Relaxed surfaces of Tl2UO4 (I4/mmm)

Miller indices refer to the conventional cell with roughly a = 4.4 Å, c = 13.5 Å. A slab's termination, or an adsorbate's site, needn't be the most stable one. Unless it was free, the lattice is the bulk crystal's, which may come from another functional.

A (001) slab (8 O, 4 Tl and 2 U atoms), relaxed in r2SCAN:
14
Lattice="4.3546 0 0 0 4.3546 0 0 0 26.6148" pbc="T T F"
Tl 0 0 7.781
O 2.177 2.177 7.956
O 2.177 0 9.826
O 0 2.177 9.826
U 2.177 2.177 9.849
O 2.177 2.177 11.777
Tl 0 0 11.993
Tl 2.177 2.177 14.622
O 0 0 14.838
U 0 0 16.766
O 2.177 0 16.789
O 0 2.177 16.789
O 0 0 18.659
Tl 2.177 2.177 18.834

A (101) slab (16 O, 8 Tl and 4 U atoms), relaxed in r2SCAN with the first 12 atoms held:
28
Lattice="4.3546 0 0 -2.1773 7.2663 0 0 0 31.175" pbc="T T F"
O 0 4.657 12.44
U 2.177 4.657 12.44
O 2.177 6.49 13.016
Tl 0 1.971 13.879
O 2.177 4.004 14.517
Tl 0 6.038 15.156
O 2.177 1.519 16.019
O 0 3.352 16.595
U 2.177 3.352 16.595
O 2.177 5.185 17.17
Tl 0 0.666 18.033
O 2.177 2.699 18.672
O 2.177 4.216 7.783
U 2.177 5.972 8.324
O 0 5.954 8.366
O 0 0.489 8.812
Tl 0 3.241 9.568
O 2.177 5.366 10.366
Tl 2.177 0.067 11.034
O 2.177 2.836 11.859
Tl 0 5.058 19.337
O 2.177 0.423 20.545
U 2.177 2.433 20.785
O 0 2.476 20.862
O 2.177 4.433 20.962
Tl 2.177 6.912 21.987
O 2.177 2.247 22.791
Tl 0 3.513 23.353

A (100) slab (20 O, 10 Tl and 5 U atoms), relaxed in r2SCAN:
35
Lattice="4.3546 0 0 0 13.8648 0 0 0 24.1291" pbc="T T F"
O 2.177 0 7.743
O 0 1.848 7.732
O 0 12.016 7.732
U 0 0 7.756
Tl 0 5.065 7.81
Tl 0 8.8 7.81
O 2.177 6.932 7.865
O 0 6.932 9.816
O 0 0 9.882
Tl 2.177 2.195 9.867
O 2.177 4.954 9.891
U 2.177 6.932 9.898
O 2.177 8.911 9.891
Tl 2.177 11.67 9.867
U 0 0 12.065
O 2.177 0 12.065
O 0 1.921 12.065
Tl 0 4.75 12.065
O 2.177 6.932 12.065
Tl 0 9.115 12.065
O 0 11.944 12.065
O 0 0 14.247
O 2.177 4.954 14.238
U 2.177 6.932 14.231
O 2.177 8.911 14.238
Tl 2.177 2.195 14.262
O 0 6.932 14.313
Tl 2.177 11.67 14.262
Tl 0 5.065 16.319
O 2.177 6.932 16.264
Tl 0 8.8 16.319
U 0 0 16.373
O 2.177 0 16.386
O 0 1.848 16.398
O 0 12.016 16.398

A (101) slab (32 O, 16 Tl and 8 U atoms), relaxed in r2SCAN with the first 26 atoms held:
56
Lattice="7.5855 0 0 2.4998 8.3426 0 0 0 32.0379" pbc="T T F"
Tl 1.948 1.689 12.503
Tl 3.198 5.861 12.503
O 4.58 0.901 13.366
O 5.829 5.072 13.366
U 6.336 0.375 13.942
O 6.961 2.46 13.942
U 7.585 4.546 13.942
O 8.21 6.632 13.942
O 1.756 4.02 14.517
O 3.006 8.191 14.517
Tl 4.388 3.231 15.38
Tl 5.638 7.402 15.38
O 5.711 0.562 16.019
O 6.961 4.733 16.019
Tl 0.698 2.064 16.658
Tl 1.948 6.235 16.658
O 3.33 1.275 17.52
O 4.58 5.447 17.52
U 5.086 0.749 18.096
O 5.711 2.835 18.096
U 6.336 4.92 18.096
O 6.961 7.006 18.096
O 6.842 0.223 18.672
O 8.092 4.394 18.672
Tl 3.138 3.606 19.535
Tl 4.388 7.777 19.535
O 9.935 8.331 7.934
Tl 3.179 1.089 8.37
Tl 4.053 6.034 8.402
O 2.596 3.408 9.684
O 6.78 5.065 9.654
U 7.211 0.122 9.779
O 5.202 0.545 9.753
U 8.482 4.257 9.795
O 1.874 6.137 9.782
O 7.583 2.371 9.905
O 4.175 8.078 9.956
Tl 5.297 2.899 11.093
Tl 6.422 7.223 11.285
O 7.082 0.136 11.843
O 8.422 4.326 11.934
O 4.249 0.969 20.104
O 5.589 5.159 20.195
Tl 8.749 6.415 20.752
Tl 7.374 2.396 20.945
O 5.089 2.924 22.133
O 3.411 5.56 22.082
U 4.189 1.037 22.243
O 7.47 4.75 22.285
U 5.46 5.172 22.259
O 5.711 7.5 22.256
O 5.891 0.23 22.384
O 2.49 1.886 22.354
Tl 3.532 7.603 23.636
Tl 1.907 4.206 23.667
O 5.236 5.307 24.104

A (101) slab (48 O, 24 Tl and 12 U atoms), relaxed in r2SCAN with the first 26 atoms held:
84
Lattice="7.5855 0 0 2.4998 8.3426 0 0 0 40.3468" pbc="T T F"
Tl 0.698 2.064 16.658
Tl 1.948 6.235 16.658
O 3.33 1.275 17.52
O 4.58 5.447 17.52
U 5.086 0.749 18.096
O 5.711 2.835 18.096
U 6.336 4.92 18.096
O 6.961 7.006 18.096
O 6.842 0.223 18.672
O 8.092 4.394 18.672
Tl 3.138 3.606 19.535
Tl 4.388 7.777 19.535
O 4.461 0.936 20.173
O 5.711 5.108 20.173
Tl 7.033 2.438 20.812
Tl 8.283 6.61 20.812
O 2.08 1.65 21.675
O 3.33 5.821 21.675
U 3.836 1.124 22.251
O 4.461 3.209 22.251
U 5.086 5.295 22.251
O 5.711 7.381 22.251
O 5.592 0.597 22.826
O 6.842 4.769 22.826
Tl 1.888 3.98 23.689
Tl 3.138 8.151 23.689
O 6.991 0.347 7.91
Tl 3.037 1.062 8.297
Tl 3.884 5.908 8.476
O 2.277 3.468 9.492
O 9.172 6.182 9.548
U 6.948 0.164 9.74
O 3.911 8.096 9.747
U 8.203 4.328 9.77
O 6.504 5.15 9.805
O 4.915 0.548 9.877
O 7.34 2.432 10.134
Tl 4.979 2.94 11.147
Tl 6.168 7.365 11.414
O 9.46 8.303 11.788
O 8.449 4.47 11.921
Tl 1.632 1.8 12.189
Tl 3.05 5.867 12.416
O 4.717 1.175 13.355
O 5.807 4.745 13.369
U 6.325 0.36 13.934
O 7.341 2.32 13.9
U 7.592 4.549 13.945
O 7.865 6.747 13.998
O 2.864 7.871 14.468
O 1.801 4.353 14.567
Tl 4.341 3.258 15.369
Tl 5.622 7.402 15.403
O 5.745 0.641 16.011
O 6.919 4.648 16.006
O 3.252 1.396 24.341
O 4.427 5.403 24.336
Tl 7.049 6.985 24.944
Tl 5.831 2.786 24.978
O 0.785 1.69 25.78
O 2.221 6.516 25.879
O 4.806 7.639 26.349
U 2.579 1.495 26.402
O 2.83 3.724 26.447
U 3.846 5.684 26.413
O 4.364 1.299 26.978
O 5.454 4.869 26.992
Tl 7.121 0.177 27.931
Tl 8.539 4.244 28.158
O 1.722 1.574 28.425
O 3.211 6.084 28.559
Tl 6.503 7.022 28.933
Tl 5.192 3.104 29.2
O 2.831 3.612 30.213
O 3.667 0.894 30.542
O 5.256 5.496 30.47
U 1.969 1.716 30.576
U 3.223 5.88 30.607
O 8.76 6.291 30.599
O 3.499 8.205 30.799
O 7.894 2.576 30.855
Tl 6.288 0.136 31.87
Tl 7.134 4.982 32.05
O 3.18 5.696 32.437

A (112) slab (16 O, 8 Tl and 4 U atoms), relaxed in r2SCAN with the first 8 atoms held:
28
Lattice="6.1583 0 0 0 7.5855 0 0 0 26.6762" pbc="T T F"
U 3.079 6.336 11.931
O 3.079 0.506 12.711
Tl 0 0.698 12.796
O 1.54 5.711 13.338
O 4.619 5.711 13.338
Tl 3.079 3.138 13.88
O 0 3.33 13.965
U 0 5.086 14.745
O 4.311 0.179 8.221
Tl 3.24 5.534 8.294
O 6.032 5.632 8.586
U 6.078 7.441 9.13
O 0.018 1.65 9.717
Tl 3.127 1.78 9.822
O 1.785 7.053 10.192
O 4.865 6.905 10.845
Tl 6.117 4.225 10.995
O 3.114 4.621 11.108
O 0.035 6.8 15.568
Tl 3.038 7.196 15.681
O 1.786 4.516 15.832
O 4.864 4.368 16.484
Tl 0.048 2.055 16.854
O 3.097 2.186 16.959
U 2.999 3.981 17.546
O 2.953 5.789 18.09
Tl 0.161 5.887 18.382
O 1.232 3.657 18.455

A (312) slab (32 O, 16 Tl and 8 U atoms), relaxed in r2SCAN with the first 23 atoms held:
56
Lattice="7.5855 0 0 2.5858 12.8306 0 0 0 27.5758" pbc="T T F"
O 6.961 0.495 11.762
O 4.461 6.911 11.762
Tl 8.224 10.594 12.022
O 3.33 4.253 12.063
U 5.086 4.937 12.437
O 6.842 5.622 12.812
Tl 4.534 12.112 12.852
O 5.711 2.964 13.113
O 3.211 9.379 13.113
O 4.58 0.307 13.414
Tl 1.888 6.647 13.373
U 6.336 0.991 13.788
O 0.506 1.675 14.162
Tl 5.783 8.165 14.203
O 4.461 5.433 14.463
O 9.546 11.848 14.463
Tl 3.138 2.701 14.723
O 8.415 9.191 14.764
U 2.586 9.875 15.139
O 4.342 10.559 15.513
Tl 7.033 4.219 15.554
O 5.711 1.486 15.814
O 3.211 7.902 15.814
Tl 2.172 9.662 7.914
O 3.274 11.871 8.095
Tl 5.668 11.049 8.872
O 3.913 8.344 9.129
O 8.394 12.72 9.263
Tl 3.664 5.646 9.388
U 2.62 12.744 9.76
O 1.881 0.163 10.289
Tl 6.894 7.299 10.34
O 5.722 4.549 10.493
O 2.578 10.695 10.465
Tl 4.275 1.674 10.827
O 1.819 7.942 11.069
U 3.593 8.822 11.08
O 5.349 9.708 11.138
Tl 7.98 3.481 11.472
Tl 7.052 11.568 16.075
O 2.213 5.271 16.318
U 3.917 5.96 16.473
O 5.598 6.702 16.74
Tl 0.886 0.369 17.029
O 9.405 10.493 17.047
O 4.648 4.025 17.076
O 3.46 1.459 17.569
Tl 8.263 7.93 17.719
U 5.193 2.034 17.819
O 6.892 2.649 18.118
O 5.787 0.078 18.511
Tl 4.572 9.538 18.477
O 7.278 10.29 18.923
U 9.04 10.967 19.142
O 3.246 11.633 19.232
O 2.134 9.136 19.462
